Relaxed structures from a DFT study of the ligand transfer F* + Sn(acac)2 → acac* + SnF(acac), which hands acac to a top Si atom (originally bonded to 3 N and 1 F) on β-Si3N4(0001) with 6.0 F and 6.0 NH per nm²

They can include metastable forms and reference structures, such as a clean host or a free molecule. Learned potentials proposed many of the starting structures, and made any amorphous part.

A slab (C10F9H41N60O4Si45Sn), relaxed in r2SCAN+rVV10 with the first 60 atoms held:
170
Lattice="13.1581 0 0 -6.5791 11.3953 0 0 0 27.5" pbc="T T F"
H 10.907 0.976 6
H 6.859 1.361 6
H 1.971 1.461 6
H 4.328 4.775 6
H 0.28 5.159 6
H 8.55 5.26 6
H -2.251 8.573 6
H 6.859 8.958 6
H 1.971 9.058 6
H 4.546 1.866 6.36
H -0.657 2.727 6.36
H 9.269 3.005 6.359
H -2.033 5.664 6.36
H 5.922 6.525 6.36
H 2.689 6.803 6.359
H 4.546 9.463 6.36
H -0.657 10.323 6.36
H -3.89 10.602 6.359
N 8.772 0 7.197
Si 10.487 0.212 7.197
Si 7.731 1.379 7.197
Si 1.52 2.207 7.197
N -0.203 2.392 7.197
N 4.609 2.426 7.197
N 8.752 2.779 7.197
N 2.193 3.798 7.197
Si 3.908 4.011 7.197
Si 1.152 5.177 7.197
Si 8.099 6.006 7.197
N -1.97 6.225 7.197
N 6.376 6.191 7.197
N 2.173 6.577 7.197
N -4.386 7.597 7.197
Si -2.672 7.809 7.197
Si 7.731 8.975 7.197
Si 1.52 9.804 7.197
N -0.203 9.989 7.197
N 4.609 10.023 7.197
N -4.406 10.375 7.197
N 4.386 0 8.649
N 10.985 1.02 8.649
N 1.97 1.372 8.649
N 6.783 1.406 8.649
Si 5.059 1.591 8.649
Si -1.152 2.42 8.649
Si 9.251 3.586 8.649
N -2.193 3.799 8.649
N 4.406 4.818 8.649
N 0.203 5.205 8.649
N 8.549 5.171 8.649
Si -1.52 5.389 8.649
Si 5.427 6.218 8.649
Si 2.672 7.384 8.649
N 4.386 7.597 8.649
N -2.173 8.617 8.649
N 1.97 8.969 8.649
N 6.782 9.003 8.649
Si 5.059 9.188 8.649
Si -1.152 10.017 8.649
Si -3.908 11.183 8.649
N 8.772 0 10.103
Si 10.488 0.203 10.091
Si 7.74 1.386 10.092
Si 1.509 2.212 10.092
N -0.219 2.389 10.104
N 4.622 2.416 10.104
N 8.755 2.795 10.107
N 2.193 3.8 10.105
Si 3.909 4.001 10.092
Si 1.158 5.184 10.094
Si 8.09 6.01 10.087
N -1.958 6.213 10.108
N 6.361 6.187 10.102
N 2.177 6.592 10.104
N -4.386 7.598 10.103
Si -2.668 7.798 10.093
Si 7.739 8.983 10.091
Si 1.51 9.808 10.091
N -0.218 9.984 10.104
N 4.62 10.013 10.103
N -4.402 10.392 10.105
N 10.949 1.03 11.533
N 1.997 1.401 11.536
N 6.792 1.367 11.534
N 4.375 4.826 11.536
N 0.214 5.172 11.539
N 8.575 5.199 11.527
N -2.209 8.626 11.536
N 1.996 8.995 11.535
N 6.793 8.971 11.536
Si 5.078 1.589 11.569
Si -1.162 2.408 11.573
Si 9.241 3.6 11.58
Si -1.504 5.388 11.58
Si 5.418 6.206 11.567
Si 2.667 7.401 11.568
Si 5.077 9.187 11.569
Si -1.162 10.003 11.569
Si -3.914 11.201 11.57
N 4.386 0.001 11.677
N 10.963 3.799 11.679
N 4.388 7.598 11.67
N -0.138 2.356 12.944
N 4.617 2.502 12.946
N 6.44 6.158 12.94
N 2.116 6.543 12.943
N -0.14 9.944 12.944
N 4.612 10.097 12.943
N -4.475 10.348 12.947
Si 10.463 0.229 12.976
Si 7.726 1.348 12.98
Si 1.546 2.221 12.981
N 8.674 2.747 12.954
Si 3.887 4.03 12.98
Si 1.151 5.153 12.983
Si 8.128 6.027 12.962
N -1.966 6.299 12.956
Si -2.69 7.827 12.982
Si 7.727 8.953 12.98
Si 1.547 9.813 12.979
N 2.196 3.801 13.136
N -4.384 7.605 13.132
N 2.193 11.393 13.131
H 4.601 1.961 13.802
H -0.591 2.627 13.812
H 9.078 3.03 13.844
H -1.936 5.794 13.838
H 5.982 6.43 13.801
H 2.549 6.834 13.811
H 4.641 9.579 13.812
H -0.604 10.2 13.806
H -4.034 10.633 13.812
F 10.927 1.071 14.244
F 6.754 1.295 14.246
F 8.635 5.196 14.216
F 2.055 1.404 14.254
F 4.355 4.865 14.259
F 0.201 5.145 14.259
F -2.238 8.68 14.256
F 6.771 8.924 14.257
F 2.044 8.999 14.259
H 6.619 3.564 15.545
O 9.252 3.137 16.109
O -2.261 5.372 16.411
Sn -1.772 3.159 16.46
C 6.971 3.451 16.575
C 8.388 3.927 16.64
H -2.746 7.891 16.591
H 6.92 2.389 16.815
C -3.284 5.87 16.975
H 1.989 10.995 17.079
O 10.76 1.125 17.193
H 6.314 4.023 17.228
C 8.668 5.181 17.181
C -3.169 7.302 17.407
H 7.846 5.724 17.626
H -4.12 7.729 17.719
H 3.312 10.188 17.899
C 2.585 10.996 17.996
C 9.887 0.914 18.082
H -2.46 7.354 18.238
O 11.063 3.576 18.535
H 1.935 10.811 18.849
C 9.575 1.812 19.121
C 10.209 3.035 19.324
H 8.842 1.503 19.853
H 9.479 4.795 20.247
C 9.909 3.839 20.553
H -2.314 4.06 21.072
H 9.224 3.332 21.229

A slab (C10F9H41N60O4Si45Sn), relaxed in r2SCAN+rVV10 with the first 60 atoms held:
170
Lattice="13.1581 0 0 -6.5791 11.3953 0 0 0 27.5" pbc="T T F"
H 10.907 0.976 6
H 6.859 1.361 6
H 1.971 1.461 6
H 4.328 4.775 6
H 0.28 5.159 6
H 8.55 5.26 6
H -2.251 8.573 6
H 6.859 8.958 6
H 1.971 9.058 6
H 4.546 1.866 6.36
H -0.657 2.727 6.36
H 9.269 3.005 6.359
H -2.033 5.664 6.36
H 5.922 6.525 6.36
H 2.689 6.803 6.359
H 4.546 9.463 6.36
H -0.657 10.323 6.36
H -3.89 10.602 6.359
N 8.772 0 7.197
Si 10.487 0.212 7.197
Si 7.731 1.379 7.197
Si 1.52 2.207 7.197
N -0.203 2.392 7.197
N 4.609 2.426 7.197
N 8.752 2.779 7.197
N 2.193 3.798 7.197
Si 3.908 4.011 7.197
Si 1.152 5.177 7.197
Si 8.099 6.006 7.197
N -1.97 6.225 7.197
N 6.376 6.191 7.197
N 2.173 6.577 7.197
N -4.386 7.597 7.197
Si -2.672 7.809 7.197
Si 7.731 8.975 7.197
Si 1.52 9.804 7.197
N -0.203 9.989 7.197
N 4.609 10.023 7.197
N -4.406 10.375 7.197
N 4.386 0 8.649
N 10.985 1.02 8.649
N 1.97 1.372 8.649
N 6.783 1.406 8.649
Si 5.059 1.591 8.649
Si -1.152 2.42 8.649
Si 9.251 3.586 8.649
N -2.193 3.799 8.649
N 4.406 4.818 8.649
N 0.203 5.205 8.649
N 8.549 5.171 8.649
Si -1.52 5.389 8.649
Si 5.427 6.218 8.649
Si 2.672 7.384 8.649
N 4.386 7.597 8.649
N -2.173 8.617 8.649
N 1.97 8.969 8.649
N 6.782 9.003 8.649
Si 5.059 9.188 8.649
Si -1.152 10.017 8.649
Si -3.908 11.183 8.649
N 8.772 0 10.105
Si 10.489 0.202 10.091
Si 7.739 1.386 10.092
Si 1.509 2.211 10.09
N -0.218 2.386 10.104
N 4.624 2.417 10.105
N 8.758 2.793 10.104
N 2.194 3.799 10.104
Si 3.91 4.001 10.094
Si 1.161 5.183 10.088
Si 8.089 6.008 10.093
N -1.958 6.214 10.104
N 6.36 6.185 10.105
N 2.176 6.593 10.103
N -4.387 7.596 10.105
Si -2.67 7.799 10.092
Si 7.738 8.981 10.092
Si 1.51 9.808 10.092
N -0.219 9.985 10.105
N 4.621 10.012 10.104
N -4.403 10.389 10.102
N 10.953 1.027 11.534
N 1.996 1.399 11.527
N 6.792 1.373 11.537
N 4.366 4.829 11.537
N 0.214 5.165 11.529
N 8.579 5.194 11.536
N -2.21 8.627 11.535
N 1.993 8.994 11.536
N 6.789 8.965 11.535
Si 5.075 1.594 11.577
Si -1.152 2.402 11.578
Si 9.25 3.599 11.571
Si -1.502 5.386 11.571
Si 5.416 6.204 11.572
Si 2.663 7.398 11.572
Si 5.074 9.187 11.572
Si -1.164 10.005 11.571
Si -3.915 11.2 11.568
N 4.386 0.003 11.679
N -2.186 3.794 11.681
N 4.384 7.598 11.678
N 8.691 2.741 12.945
N 6.442 6.15 12.943
N -1.967 6.301 12.943
N 2.1 6.54 12.945
N -0.144 9.946 12.947
N 4.615 10.103 12.949
N -4.471 10.328 12.935
Si 10.458 0.233 12.975
Si 7.728 1.351 12.979
Si 1.563 2.207 12.986
N -0.127 2.336 12.954
N 4.622 2.511 12.952
Si 3.889 4.035 12.991
Si 1.146 5.143 12.97
Si 8.128 6.01 12.981
Si -2.695 7.828 12.979
Si 7.724 8.939 12.977
Si 1.543 9.811 12.98
N 8.772 7.592 13.135
N 2.189 11.392 13.13
N 2.194 3.797 13.153
H 4.609 1.989 13.821
H -0.562 2.653 13.813
H 9.155 3.006 13.806
H -1.928 5.784 13.813
H 5.971 6.361 13.814
H 2.553 6.803 13.812
H 4.603 9.564 13.806
H -0.61 10.188 13.813
H -4.025 10.608 13.799
F 10.892 1.098 14.243
F 2.148 1.331 14.178
F 4.346 4.912 14.239
F 0.149 5.116 14.219
F 6.777 1.327 14.259
F 8.623 5.194 14.259
F -2.241 8.673 14.255
F 6.772 8.929 14.258
F 2.05 8.995 14.253
H -0.074 0.409 15.332
H 3.943 0.437 15.628
O 0.712 2.738 16.041
H 5.357 1.25 16.289
C -0.27 0.631 16.381
O 3.412 2.937 16.5
C 4.4 0.8 16.554
C -0.258 2.113 16.608
H 11.953 0.169 16.689
Sn 1.74 4.494 16.73
H 0.554 0.2 16.959
C 3.499 1.852 17.142
H -2.02 11.35 17.22
C -1.242 2.715 17.385
O -0.409 4.934 17.352
H 10.073 5.253 17.591
C -1.307 4.098 17.654
H 11.116 2.088 17.755
C -2.535 4.653 18.32
C 2.835 1.571 18.353
O 1.705 3.642 18.694
H 9.964 3.877 18.701
H 3.013 0.604 18.802
C 2.038 2.463 19.066
H -2.237 5.324 19.126
H 0.402 2.091 20.363
C 1.494 2.063 20.406
H 1.821 1.072 20.713
H 1.802 2.798 21.152

A slab (C10F9H41N60O4Si45Sn), relaxed in r2SCAN+rVV10 with the first 60 atoms held:
170
Lattice="13.1581 0 0 -6.5791 11.3953 0 0 0 27.5" pbc="T T F"
H 10.907 0.976 6
H 6.859 1.361 6
H 1.971 1.461 6
H 4.328 4.775 6
H 0.28 5.159 6
H 8.55 5.26 6
H -2.251 8.573 6
H 6.859 8.958 6
H 1.971 9.058 6
H 4.546 1.866 6.36
H -0.657 2.727 6.36
H 9.269 3.005 6.359
H -2.033 5.664 6.36
H 5.922 6.525 6.36
H 2.689 6.803 6.359
H 4.546 9.463 6.36
H -0.657 10.323 6.36
H -3.89 10.602 6.359
N 8.772 0 7.197
Si 10.487 0.212 7.197
Si 7.731 1.379 7.197
Si 1.52 2.207 7.197
N -0.203 2.392 7.197
N 4.609 2.426 7.197
N 8.752 2.779 7.197
N 2.193 3.798 7.197
Si 3.908 4.011 7.197
Si 1.152 5.177 7.197
Si 8.099 6.006 7.197
N -1.97 6.225 7.197
N 6.376 6.191 7.197
N 2.173 6.577 7.197
N -4.386 7.597 7.197
Si -2.672 7.809 7.197
Si 7.731 8.975 7.197
Si 1.52 9.804 7.197
N -0.203 9.989 7.197
N 4.609 10.023 7.197
N -4.406 10.375 7.197
N 4.386 0 8.649
N 10.985 1.02 8.649
N 1.97 1.372 8.649
N 6.783 1.406 8.649
Si 5.059 1.591 8.649
Si -1.152 2.42 8.649
Si 9.251 3.586 8.649
N -2.193 3.799 8.649
N 4.406 4.818 8.649
N 0.203 5.205 8.649
N 8.549 5.171 8.649
Si -1.52 5.389 8.649
Si 5.427 6.218 8.649
Si 2.672 7.384 8.649
N 4.386 7.597 8.649
N -2.173 8.617 8.649
N 1.97 8.969 8.649
N 6.782 9.003 8.649
Si 5.059 9.188 8.649
Si -1.152 10.017 8.649
Si -3.908 11.183 8.649
N 8.772 0 10.104
Si 10.489 0.201 10.088
Si 7.739 1.387 10.093
Si 1.508 2.211 10.092
N -0.219 2.387 10.104
N 4.621 2.416 10.104
N 8.757 2.794 10.104
N 2.193 3.799 10.104
Si 3.909 4 10.092
Si 1.16 5.184 10.092
Si 8.089 6.008 10.092
N -1.957 6.214 10.105
N 6.361 6.185 10.103
N 2.176 6.593 10.104
N -4.386 7.596 10.104
Si -2.67 7.799 10.092
Si 7.739 8.982 10.092
Si 1.509 9.808 10.093
N -0.22 9.984 10.105
N 4.621 10.011 10.104
N -4.404 10.392 10.105
N 10.954 1.025 11.528
N 1.988 1.4 11.537
N 6.793 1.379 11.539
N 4.372 4.826 11.536
N 0.215 5.173 11.536
N 8.573 5.193 11.535
N -2.211 8.626 11.537
N 1.992 8.994 11.537
N 6.792 8.965 11.535
Si 5.076 1.591 11.572
Si -1.158 2.404 11.575
Si 9.247 3.599 11.573
Si -1.502 5.387 11.572
Si 5.417 6.205 11.569
Si 2.665 7.401 11.569
Si 5.077 9.184 11.57
Si -1.166 10.005 11.57
Si -3.918 11.201 11.573
N 4.384 0.003 11.674
N -2.19 3.797 11.677
N 4.386 7.596 11.67
N 4.615 2.503 12.947
N 6.437 6.152 12.943
N -1.968 6.298 12.947
N 2.111 6.546 12.946
N -0.147 9.949 12.946
N 4.61 10.093 12.945
N -4.476 10.34 12.945
Si 10.457 0.221 12.965
Si 7.729 1.352 12.983
Si 1.552 2.222 12.986
N -0.137 2.365 12.955
N 8.7 2.739 12.95
Si 3.887 4.031 12.983
Si 1.151 5.153 12.979
Si 8.124 6.016 12.976
Si -2.695 7.827 12.982
Si 7.724 8.946 12.981
Si 1.54 9.812 12.983
N 2.196 3.804 13.136
N 8.771 7.596 13.131
N 2.188 11.391 13.128
H 4.602 1.966 13.806
H -0.587 2.71 13.797
H 9.215 2.955 13.797
H -1.936 5.776 13.814
H 5.975 6.403 13.808
H 2.549 6.833 13.812
H 4.633 9.58 13.818
H -0.615 10.189 13.811
H -4.066 10.648 13.818
F 10.912 1.094 14.212
F 2.1 1.388 14.227
F 0.189 5.138 14.249
F 6.774 1.325 14.261
F 4.346 4.875 14.258
F 8.619 5.199 14.252
F -2.236 8.666 14.258
F 6.764 8.917 14.253
F 2.031 8.995 14.261
O 11.241 2.672 16.319
H 9.266 4.278 16.303
H 2.4 4.95 16.385
Sn -0.481 1.051 16.51
O 0.858 2.916 16.569
H 8.076 0.483 16.752
O 10.718 0.009 16.938
C -1.889 3.823 16.89
C 0.568 4.068 17.001
C 9.92 4.419 17.163
C 1.727 4.994 17.244
C -0.741 4.519 17.251
H 1.871 10.26 17.315
H 9.972 5.477 17.418
H 1.414 6.022 17.423
C 1.889 11.312 17.602
H -0.865 5.51 17.667
C 9.889 0.345 17.831
H 9.474 3.873 17.999
H 2.291 4.634 18.109
H 7.827 0.082 18.466
O -0.612 1.431 18.621
C 10.214 1.074 18.992
C 11.488 1.52 19.34
H 9.418 1.26 19.7
H -1.094 3.201 20.5
C 11.702 2.184 20.669
H -0.671 1.653 21.211
H 10.798 2.215 21.273

A slab (C5F8H34N60O2Si45), relaxed in r2SCAN+rVV10 with the first 60 atoms held:
154
Lattice="13.1581 0 0 -6.5791 11.3953 0 0 0 27.5" pbc="T T F"
H 10.907 0.976 6
H 6.859 1.361 6
H 1.971 1.461 6
H 4.328 4.775 6
H 0.28 5.159 6
H 8.55 5.26 6
H -2.251 8.573 6
H 6.859 8.958 6
H 1.971 9.058 6
H 4.546 1.866 6.36
H -0.657 2.727 6.36
H 9.269 3.005 6.359
H -2.033 5.664 6.36
H 5.922 6.525 6.36
H 2.689 6.803 6.359
H 4.546 9.463 6.36
H -0.657 10.323 6.36
H -3.89 10.602 6.359
N 8.772 0 7.197
Si 10.487 0.212 7.197
Si 7.731 1.379 7.197
Si 1.52 2.207 7.197
N -0.203 2.392 7.197
N 4.609 2.426 7.197
N 8.752 2.779 7.197
N 2.193 3.798 7.197
Si 3.908 4.011 7.197
Si 1.152 5.177 7.197
Si 8.099 6.006 7.197
N -1.97 6.225 7.197
N 6.376 6.191 7.197
N 2.173 6.577 7.197
N -4.386 7.597 7.197
Si -2.672 7.809 7.197
Si 7.731 8.975 7.197
Si 1.52 9.804 7.197
N -0.203 9.989 7.197
N 4.609 10.023 7.197
N -4.406 10.375 7.197
N 4.386 0 8.649
N 10.985 1.02 8.649
N 1.97 1.372 8.649
N 6.783 1.406 8.649
Si 5.059 1.591 8.649
Si -1.152 2.42 8.649
Si 9.251 3.586 8.649
N -2.193 3.799 8.649
N 4.406 4.818 8.649
N 0.203 5.205 8.649
N 8.549 5.171 8.649
Si -1.52 5.389 8.649
Si 5.427 6.218 8.649
Si 2.672 7.384 8.649
N 4.386 7.597 8.649
N -2.173 8.617 8.649
N 1.97 8.969 8.649
N 6.782 9.003 8.649
Si 5.059 9.188 8.649
Si -1.152 10.017 8.649
Si -3.908 11.183 8.649
N 8.773 0 10.103
Si 10.488 0.202 10.089
Si 7.737 1.384 10.092
Si 1.511 2.207 10.101
N -0.217 2.383 10.104
N 4.618 2.415 10.102
N 8.757 2.791 10.102
N 2.192 3.795 10.107
Si 3.91 4 10.092
Si 1.161 5.181 10.092
Si 8.089 6.01 10.091
N -1.958 6.214 10.104
N 6.361 6.19 10.104
N 2.174 6.593 10.103
N -4.386 7.598 10.105
Si -2.669 7.799 10.091
Si 7.739 8.983 10.091
Si 1.509 9.808 10.091
N -0.219 9.982 10.104
N 4.623 10.014 10.104
N -4.405 10.393 10.103
N 10.954 1.029 11.532
N 6.788 1.367 11.531
N 4.36 4.839 11.528
N 0.214 5.17 11.535
N 8.579 5.194 11.532
N -2.207 8.623 11.535
N 1.99 8.995 11.536
N 6.791 8.971 11.535
N 1.984 1.39 11.557
Si 5.072 1.596 11.576
Si -1.157 2.407 11.571
Si 9.245 3.598 11.568
Si -1.501 5.387 11.569
Si 5.413 6.207 11.568
Si 2.662 7.4 11.57
Si 5.075 9.191 11.573
Si -1.165 10.006 11.569
Si -3.914 11.194 11.573
N 4.383 0.001 11.673
N -2.19 3.797 11.677
N 4.383 7.604 11.68
N 4.619 2.516 12.933
N 8.683 2.74 12.94
N 6.441 6.15 12.938
N -1.961 6.297 12.945
N 2.096 6.551 12.946
N -0.149 9.946 12.948
N -4.458 10.314 12.941
Si 10.445 0.237 12.969
Si 7.715 1.351 12.978
Si 1.557 2.214 13.01
N -0.139 2.367 12.955
Si 3.891 4.036 12.981
Si 1.149 5.149 12.978
Si 8.125 6.005 12.978
Si -2.691 7.823 12.978
Si 7.73 8.929 12.973
Si 1.536 9.812 12.978
N 4.617 10.112 12.95
N 2.194 3.804 13.14
N 8.776 7.583 13.133
N 2.182 11.392 13.122
H 4.616 2.045 13.839
H -0.595 2.747 13.777
H 9.111 3.03 13.81
H -1.944 5.771 13.81
H 5.967 6.34 13.812
H 2.571 6.806 13.803
H 4.577 9.563 13.801
H -0.606 10.24 13.803
H -3.939 10.547 13.779
F 10.87 1.105 14.242
F 4.327 4.945 14.218
F 6.767 1.319 14.252
O 2.109 1.366 14.32
F 0.184 5.116 14.253
F 8.621 5.187 14.254
F -2.243 8.665 14.257
F 6.769 8.902 14.25
F 2.05 9.002 14.254
H -0.316 0.663 14.98
C 1.632 1.302 15.584
H -5.88 10.803 15.642
O 4.363 2.478 15.705
C 0.419 0.459 15.754
C 2.261 1.89 16.626
C 3.546 2.578 16.61
H -0.028 0.595 16.736
H 1.764 1.81 17.585
C 3.853 3.422 17.823
H 4.862 3.819 17.751
H 3.136 4.246 17.887
H 3.744 2.837 18.74
